Relaxed point defects in Ag2SiSe3 (Cmc21)

Each is one defect in a periodic cell, named by the atoms that it adds and removes. Nearby atoms may have rearranged, and its site needn't be the most stable one. Unless it was free, the lattice is the bulk crystal's, which may come from another functional.

Co in place of one Si atom (Ag16CoSe24Si7, charge -1, atomic moments summing to 3.5 μB), loosely relaxed in r2SCAN+rVV10:
48
Lattice="0 7.3331 -6.6349 0 7.3331 6.6349 11.9217 0 0" pbc="T T T"
Se 5.959 8.308 -4.468
Se 4.07 5.124 -4.121
Se 7.855 5.111 -4.098
Se 1.98 8.777 -4.121
Se 9.95 8.784 -4.132
Si 5.963 6.165 -3.579
Co 0.004 9.781 -3.615
Ag 10.16 6.362 -3.365
Ag 1.777 6.363 -3.325
Ag 4.181 10.006 -3.344
Ag 7.743 9.969 -3.31
Se 5.963 6.303 -1.177
Se 0.008 10.001 -1.169
Se 11.904 2.751 -1.113
Se 4.051 2.17 -0.757
Se 1.904 5.935 -0.767
Se 10.019 5.925 -0.802
Se 4.045 9.462 -0.779
Se 10.032 13.135 -0.817
Se 1.888 13.168 -0.778
Se 7.864 2.192 -0.719
Se 7.881 9.473 -0.743
Si 5.962 8.45 -0.272
Si 5.958 1.141 -0.225
Si -0.001 4.907 -0.18
Si 0.002 12.067 -0.242
Ag 4.205 11.957 -0.059
Ag 10.207 0.92 -0.011
Ag 1.678 0.964 -0.003
Ag 4.164 4.657 0.007
Ag 7.759 4.691 0.038
Ag 7.707 11.965 -0.032
Ag 1.626 8.373 0.116
Ag 10.311 8.352 0.093
Se 11.915 4.652 2.1
Se 5.97 8.291 2.134
Se 0.015 12.023 2.17
Se 7.88 5.141 2.608
Se 4.035 5.17 2.57
Se 10.005 8.891 2.617
Se 1.908 8.862 2.65
Si 5.96 6.167 3.074
Si 11.92 9.92 3.145
Ag 1.602 6.361 3.296
Ag 10.3 6.389 3.258
Ag 4.312 10.014 3.333
Ag 7.598 10.008 3.373
Se 5.965 6.345 5.478

Co in place of one Si atom (Ag16CoSe24Si7, charge +1, atomic moments summing to 1.9 μB), loosely relaxed in r2SCAN+rVV10:
48
Lattice="0 7.3331 -6.6349 0 7.3331 6.6349 11.9217 0 0" pbc="T T T"
Se 5.952 8.346 -4.474
Se 7.825 5.131 -4.158
Se 4.058 5.155 -4.109
Se 1.855 8.782 -4.142
Se 10.06 8.753 -4.099
Si 5.958 6.201 -3.565
Co 11.914 9.868 -3.553
Ag 10.071 6.3 -3.368
Ag 4.124 9.94 -3.351
Ag 1.855 6.385 -3.26
Ag 7.798 9.92 -3.343
Se 5.965 6.3 -1.178
Se 0.034 10.035 -1.165
Se 11.895 2.711 -1.103
Se 4.065 2.205 -0.794
Se 7.857 2.217 -0.766
Se 10.018 5.939 -0.783
Se 4.041 9.471 -0.779
Se 7.89 9.463 -0.767
Se 10.024 13.144 -0.772
Se 1.901 13.164 -0.769
Se 1.916 5.904 -0.716
Si 5.96 1.151 -0.252
Si 5.962 8.437 -0.276
Si 11.911 4.872 -0.199
Si 0.009 12.103 -0.186
Ag 7.683 11.947 -0.087
Ag 10.098 0.94 -0.013
Ag 1.793 0.973 -0.048
Ag 4.218 4.657 0.045
Ag 7.751 4.693 0.047
Ag 4.211 11.95 -0.03
Ag 1.641 8.365 0.095
Ag 10.323 8.373 0.054
Se 11.89 4.659 2.122
Se 5.971 8.272 2.127
Se 0.038 12.053 2.223
Se 4.022 5.137 2.592
Se 7.888 5.122 2.608
Se 1.906 8.855 2.637
Se 10.016 8.869 2.587
Si 5.954 6.147 3.082
Si 0 9.915 3.153
Ag 1.624 6.356 3.307
Ag 10.262 6.386 3.315
Ag 4.289 10.017 3.27
Ag 7.642 10.011 3.304
Se 5.95 6.35 5.476

Co in place of one Si atom (Ag16CoSe24Si7, charge +3, atomic moments summing to 1.9 μB), loosely relaxed in r2SCAN+rVV10:
48
Lattice="0 7.3331 -6.6349 0 7.3331 6.6349 11.9217 0 0" pbc="T T T"
Se 5.967 8.37 -4.46
Se 7.837 5.161 -4.157
Se 1.87 8.817 -4.189
Se 4.05 5.163 -4.105
Se 10.059 8.771 -4.116
Si 5.952 6.226 -3.554
Co 0.005 9.853 -3.545
Ag 10.046 6.334 -3.345
Ag 1.84 6.413 -3.324
Ag 4.111 9.935 -3.319
Ag 7.827 9.952 -3.322
Se 5.961 6.298 -1.164
Se 0.013 10.02 -1.164
Se 11.895 2.687 -1.099
Se 4.058 2.223 -0.786
Se 7.868 2.222 -0.787
Se 1.915 5.89 -0.779
Se 10.009 5.905 -0.779
Se 4.028 9.471 -0.752
Se 7.914 9.457 -0.765
Se 1.92 13.123 -0.802
Se 10.025 13.134 -0.795
Si 5.971 8.429 -0.262
Si 5.963 1.162 -0.233
Si 11.917 4.842 -0.214
Si 0.01 12.093 -0.183
Ag 1.817 0.934 -0.093
Ag 7.691 11.938 -0.076
Ag 10.062 0.928 -0.018
Ag 4.238 11.947 -0.015
Ag 4.202 4.666 0.072
Ag 7.735 4.673 0.072
Ag 1.609 8.312 0.084
Ag 10.344 8.32 0.088
Se 11.898 4.624 2.123
Se 5.961 8.286 2.146
Se 0.014 12.056 2.23
Se 4.025 5.128 2.616
Se 7.897 5.146 2.607
Se 1.908 8.867 2.596
Se 10.002 8.878 2.603
Si 5.955 6.173 3.109
Si 11.918 9.923 3.158
Ag 1.63 6.369 3.277
Ag 10.281 6.394 3.286
Ag 4.276 10.029 3.28
Ag 7.632 10.045 3.29
Se 5.959 6.36 5.502

Co in place of one Si atom (Ag16CoSe24Si7, charge -3, atomic moments summing to 3.3 μB), loosely relaxed in r2SCAN+rVV10:
48
Lattice="0 7.3331 -6.6349 0 7.3331 6.6349 11.9217 0 0" pbc="T T T"
Se 5.974 8.277 -4.431
Se 1.95 8.713 -4.183
Se 9.999 8.766 -4.192
Se 4.063 5.081 -3.983
Se 7.884 5.067 -3.933
Ag 4.091 10.034 -3.562
Si 5.97 6.147 -3.52
Co 0.028 9.853 -3.543
Ag 7.826 10.01 -3.51
Ag 1.74 6.374 -3.253
Ag 10.192 6.415 -3.286
Se 5.957 6.42 -1.172
Se 11.827 2.78 -1.149
Se 0.049 9.97 -1.113
Se 4.005 9.564 -0.967
Se 7.924 9.585 -0.926
Se 10.048 13.102 -0.899
Se 5.968 13.487 -0.883
Se 1.861 13.196 -0.809
Se 4.076 2.078 -0.748
Se 7.825 2.113 -0.722
Se 1.944 5.873 -0.722
Se 10.002 5.907 -0.741
Si 5.965 8.662 -0.391
Si 0.008 12.06 -0.256
Si 5.956 0.996 -0.169
Si 0.004 4.91 -0.148
Ag 10.235 0.845 -0.021
Ag 1.528 0.994 -0.039
Ag 4.293 4.578 0.03
Ag 7.656 4.634 0.031
Ag 1.755 8.35 0.105
Ag 10.217 8.382 0.057
Ag 4.034 11.911 0.097
Ag 7.865 11.93 0.156
Se 5.957 8.311 1.932
Se 0.018 4.692 2.124
Se 0.004 12.055 2.155
Se 4.092 5.223 2.576
Se 7.819 5.199 2.595
Se 9.994 8.925 2.601
Se 1.92 8.914 2.653
Ag 10.209 6.391 3.142
Si 11.915 9.951 3.115
Si 5.959 6.322 3.237
Ag 1.707 6.381 3.226
Ag 4.471 9.941 3.366
Ag 7.456 9.913 3.375

Co in place of one Si atom (Ag16CoSe24Si7, charge -2, atomic moments summing to 2.7 μB), loosely relaxed in r2SCAN+rVV10:
48
Lattice="0 7.3331 -6.6349 0 7.3331 6.6349 11.9217 0 0" pbc="T T T"
Se 5.964 8.297 -4.477
Se 9.955 8.793 -4.183
Se 4.067 5.123 -4.122
Se 7.864 5.11 -4.092
Se 1.963 8.766 -4.118
Si 5.966 6.157 -3.592
Co 11.917 9.865 -3.547
Ag 4.14 9.982 -3.393
Ag 1.769 6.385 -3.287
Ag 10.164 6.424 -3.336
Ag 7.782 9.945 -3.337
Se 5.967 6.303 -1.181
Se 11.914 2.751 -1.128
Se 0.015 9.981 -1.12
Se 10.043 13.123 -0.853
Se 4.046 2.143 -0.761
Se 10.02 5.9 -0.796
Se 4.055 9.458 -0.803
Se 7.878 9.478 -0.751
Se 1.867 13.171 -0.797
Se 7.867 2.164 -0.733
Se 1.923 5.9 -0.749
Si 5.965 8.455 -0.276
Si 5.959 1.132 -0.234
Si 0.004 4.896 -0.166
Si 11.92 12.052 -0.23
Ag 4.154 11.948 -0.062
Ag 1.634 0.949 0.038
Ag 10.264 0.893 -0.019
Ag 4.192 4.623 0.024
Ag 7.759 4.66 0.04
Ag 7.735 11.977 -0.033
Ag 1.66 8.346 0.112
Ag 10.294 8.33 0.097
Se 11.915 4.693 2.107
Se 5.96 8.283 2.132
Se 0.008 12.057 2.179
Se 7.878 5.135 2.61
Se 4.038 5.167 2.581
Se 1.908 8.891 2.645
Se 9.996 8.931 2.615
Si 5.963 6.16 3.079
Si 11.919 9.955 3.138
Ag 10.29 6.429 3.221
Ag 1.608 6.39 3.277
Ag 4.333 10.026 3.35
Ag 7.55 10.019 3.382
Se 5.954 6.328 5.483

Co in place of one Si atom (Ag16CoSe24Si7, atomic moments summing to 2.7 μB), loosely relaxed in r2SCAN+rVV10:
48
Lattice="0 7.3331 -6.6349 0 7.3331 6.6349 11.9217 0 0" pbc="T T T"
Se 5.952 8.327 -4.461
Se 4.077 5.125 -4.123
Se 7.841 5.119 -4.133
Se 1.842 8.749 -4.116
Se 10.088 8.757 -4.13
Si 5.964 6.176 -3.565
Co 0.006 9.903 -3.552
Ag 10.099 6.325 -3.365
Ag 4.099 9.928 -3.374
Ag 7.828 9.894 -3.356
Ag 1.834 6.329 -3.296
Se 5.964 6.297 -1.177
Se 0.012 10.031 -1.152
Se 11.906 2.743 -1.106
Se 4.055 2.184 -0.764
Se 10.004 5.923 -0.793
Se 4.045 9.469 -0.79
Se 7.889 9.47 -0.768
Se 10.031 13.139 -0.799
Se 1.904 13.165 -0.762
Se 7.859 2.198 -0.737
Se 1.907 5.93 -0.734
Si 5.964 8.443 -0.284
Si 5.957 1.141 -0.235
Si 11.909 4.904 -0.185
Si 0.009 12.1 -0.208
Ag 4.221 11.956 -0.054
Ag 7.701 11.956 -0.065
Ag 10.158 0.938 -0.043
Ag 1.732 0.973 -0.029
Ag 4.186 4.659 0.028
Ag 7.743 4.681 0.052
Ag 10.313 8.349 0.076
Ag 1.638 8.378 0.103
Se 11.895 4.711 2.117
Se 5.97 8.268 2.122
Se 0.021 12.047 2.195
Se 4.025 5.134 2.585
Se 7.885 5.11 2.616
Se 1.905 8.872 2.641
Se 10.004 8.91 2.598
Si 5.957 6.139 3.071
Si 11.919 9.928 3.148
Ag 1.636 6.378 3.322
Ag 10.254 6.424 3.287
Ag 4.313 10.005 3.313
Ag 7.604 10.013 3.346
Se 5.964 6.347 5.473

Co in place of one Si atom (Ag16CoSe24Si7, charge +2, atomic moments summing to 2.6 μB), loosely relaxed in r2SCAN+rVV10:
48
Lattice="0 7.3331 -6.6349 0 7.3331 6.6349 11.9217 0 0" pbc="T T T"
Se 5.955 8.352 -4.471
Se 7.827 5.148 -4.17
Se 1.855 8.789 -4.168
Se 4.054 5.159 -4.107
Se 10.059 8.76 -4.094
Si 5.955 6.211 -3.561
Co 11.919 9.87 -3.55
Ag 10.057 6.309 -3.351
Ag 1.848 6.395 -3.278
Ag 4.118 9.93 -3.341
Ag 7.8 9.933 -3.342
Se 5.959 6.298 -1.171
Se 0.028 10.031 -1.162
Se 11.892 2.706 -1.099
Se 4.064 2.212 -0.792
Se 7.863 2.214 -0.778
Se 10.012 5.929 -0.772
Se 4.034 9.474 -0.768
Se 7.899 9.452 -0.773
Se 1.909 13.147 -0.785
Se 10.021 13.147 -0.773
Se 1.921 5.891 -0.736
Si 5.962 8.429 -0.271
Si 5.962 1.153 -0.247
Si 11.914 4.86 -0.202
Si 0.007 12.101 -0.185
Ag 1.8 0.955 -0.072
Ag 7.683 11.935 -0.094
Ag 10.091 0.941 -0.001
Ag 4.225 11.954 -0.025
Ag 4.21 4.657 0.057
Ag 7.744 4.678 0.05
Ag 1.626 8.338 0.091
Ag 10.337 8.355 0.067
Se 11.888 4.649 2.128
Se 5.971 8.278 2.133
Se 0.025 12.055 2.222
Se 4.025 5.131 2.602
Se 7.892 5.13 2.599
Se 1.914 8.866 2.623
Se 10.013 8.869 2.596
Si 5.957 6.16 3.089
Si 0.001 9.92 3.155
Ag 1.625 6.367 3.287
Ag 10.268 6.388 3.31
Ag 4.303 10.026 3.279
Ag 7.637 10.035 3.301
Se 5.955 6.355 5.482
